Relaxed surfaces of NiCrCoNbO6 (R3)

Miller indices refer to the conventional cell with roughly a = 5.1 Å, c = 13.9 Å. A slab's termination, or an adsorbate's site, needn't be the most stable one. Unless it was free, the lattice is the bulk crystal's, which may come from another functional.

A (0001) slab (2 Co, 2 Cr, 2 Nb, 2 Ni and 12 O atoms, net moment 8.4 μB), relaxed in r2SCAN+rVV10 with the first 8 atoms held:
20
Lattice="5.0555 0 0 -2.5277 4.3782 0 0 0 23.4721" pbc="T T F"
O 0.858 1.635 10.697
O -1.541 2.818 10.697
O 0.683 4.304 10.697
Co 0 0 11.469
Cr 0 2.919 12.003
O -0.703 1.393 12.994
O 1.673 3.073 12.994
O -0.97 4.29 12.994
Cr 0 0 7.85
O 1.708 0.099 8.381
O 4.116 1.43 8.381
O 1.759 2.85 8.381
Ni 0 2.919 9.304
Nb 2.528 1.459 9.706
Ni 2.528 1.459 13.996
Nb 0 0 14.35
O 3.388 0.112 15.288
O 0.931 1.388 15.288
O 3.265 2.878 15.288
Co 0 2.919 15.648

A (0001) slab (2 Co, 2 Cr, 2 Nb, 2 Ni and 12 O atoms, net moment 8 μB), relaxed in r2SCAN+rVV10 with the first 11 atoms held:
20
Lattice="5.0555 0 0 -2.5277 4.3782 0 0 0 23.4721" pbc="T T F"
Cr 0 0 6.606
O 1.7 0.099 7.133
O 4.12 1.423 7.133
O 1.763 2.856 7.133
Ni 0 2.919 8.045
Nb 2.528 1.459 8.489
O 0.858 1.635 9.447
O -1.541 2.818 9.447
O 0.683 4.304 9.447
Co 0 0 10.219
Cr 0 2.919 10.753
O -0.722 1.395 11.668
O 1.681 3.055 11.668
O -0.959 4.306 11.668
Ni 2.528 1.459 12.67
Nb 0 0 13.088
O 3.402 0.142 13.984
O 0.949 1.361 13.984
O 3.232 2.876 13.984
Co 0 2.919 14.269

A (0001) slab (2 Co, 2 Cr, 2 Nb, 2 Ni and 12 O atoms, net moment 8 μB), relaxed in r2SCAN+rVV10 with the first 11 atoms held:
20
Lattice="5.0555 0 0 -2.5277 4.3782 0 0 0 23.4721" pbc="T T F"
Co 0 2.919 6.664
O 3.4 0.145 6.926
O 0.953 1.361 6.926
O 3.23 2.872 6.926
Nb 0 0 7.826
Ni 2.528 1.459 8.238
O -0.703 1.393 9.228
O 1.673 3.073 9.228
O -0.97 4.29 9.228
Cr 0 2.919 10.219
Co 0 0 10.753
O 0.874 1.612 11.616
O -1.568 2.816 11.616
O 0.695 4.329 11.616
Nb 2.528 1.459 12.58
Ni 0 2.919 12.978
O 1.703 0.087 13.929
O 4.128 1.431 13.929
O 1.752 2.86 13.929
Cr 0 0 14.445

A (0001) slab with CO added as an adsorbate (1 C, 2 Co, 2 Cr, 2 Nb, 2 Ni and 13 O atoms, net moment 6 μB), relaxed in r2SCAN+rVV10 with the first 11 atoms held:
22
Lattice="5.0555 0 0 -2.5277 4.3782 0 0 0 23.4721" pbc="T T F"
Cr 0 0 6.606
O 1.7 0.099 7.133
O 4.12 1.423 7.133
O 1.763 2.856 7.133
Ni 0 2.919 8.045
Nb 2.528 1.459 8.489
O 0.858 1.635 9.447
O -1.541 2.818 9.447
O 0.683 4.304 9.447
Co 0 0 10.219
Cr 0 2.919 10.753
O -0.745 1.375 11.634
O 1.705 3.068 11.639
O -0.954 4.325 11.662
Ni 2.513 1.483 12.676
Nb 0.027 0.016 13.066
O 3.423 0.063 13.945
O 0.814 1.534 13.897
O 3.266 2.857 13.941
Co -0.06 3.014 14.663
C -0.567 3.943 16.088
O 1.657 0.163 17.01

A (0001) slab with CO added as an adsorbate (1 C, 2 Co, 2 Cr, 2 Nb, 2 Ni and 13 O atoms, net moment 8 μB), relaxed in r2SCAN+rVV10 with the first 11 atoms held:
22
Lattice="5.0555 0 0 -2.5277 4.3782 0 0 0 23.4721" pbc="T T F"
Co 0 2.919 6.664
O 3.4 0.145 6.926
O 0.953 1.361 6.926
O 3.23 2.872 6.926
Nb 0 0 7.826
Ni 2.528 1.459 8.238
O -0.703 1.393 9.228
O 1.673 3.073 9.228
O -0.97 4.29 9.228
Cr 0 2.919 10.219
Co 0 0 10.753
O 0.869 1.598 11.633
O -1.556 2.805 11.621
O 0.7 4.316 11.639
Nb 2.525 1.461 12.59
Ni 0.003 2.9 12.992
O 1.707 0.057 13.929
O 4.143 1.384 13.904
O 1.792 2.884 13.927
Cr 0.035 0.02 14.577
C 0.647 1.173 16.122
O 0.972 1.762 17.037

A (0001) slab with CO added as an adsorbate (1 C, 2 Co, 2 Cr, 2 Nb, 2 Ni and 13 O atoms, net moment 8 μB), relaxed in r2SCAN+rVV10 with the first 11 atoms held:
22
Lattice="5.0555 0 0 -2.5277 4.3782 0 0 0 23.4721" pbc="T T F"
Co 0 2.919 6.664
O 3.4 0.145 6.926
O 0.953 1.361 6.926
O 3.23 2.872 6.926
Nb 0 0 7.826
Ni 2.528 1.459 8.238
O -0.703 1.393 9.228
O 1.673 3.073 9.228
O -0.97 4.29 9.228
Cr 0 2.919 10.219
Co 0 0 10.753
O 0.865 1.629 11.582
O -1.507 2.809 11.643
O 0.75 4.36 11.644
Nb 2.448 1.501 12.566
Ni 0.069 2.998 12.97
O 1.755 0.14 13.879
O 1.872 2.888 13.866
O -0.771 1.433 14.088
Cr -2.3 4.184 14.846
C -0.742 1.704 15.429
O -1.313 2.719 15.863

A (0001) slab with CO added as an adsorbate (1 C, 2 Co, 2 Cr, 2 Nb, 2 Ni and 13 O atoms, net moment 6.1 μB), relaxed in r2SCAN+rVV10 with the first 11 atoms held:
22
Lattice="5.0555 0 0 -2.5277 4.3782 0 0 0 23.4721" pbc="T T F"
Cr 0 0 6.606
O 1.7 0.099 7.133
O 4.12 1.423 7.133
O 1.763 2.856 7.133
Ni 0 2.919 8.045
Nb 2.528 1.459 8.489
O 0.858 1.635 9.447
O -1.541 2.818 9.447
O 0.683 4.304 9.447
Co 0 0 10.219
Cr 0 2.919 10.753
O 1.695 3.047 11.646
O -0.698 1.367 11.654
O -0.988 4.311 11.673
Ni 2.561 1.414 12.506
Nb 2.47 4.345 13.109
O 3.341 0.06 13.9
O 3.012 2.706 13.89
O 0.54 1.635 14.285
Co -0.628 3.574 14.598
C 1.2 0.883 15.172
O 1.503 1.18 16.293
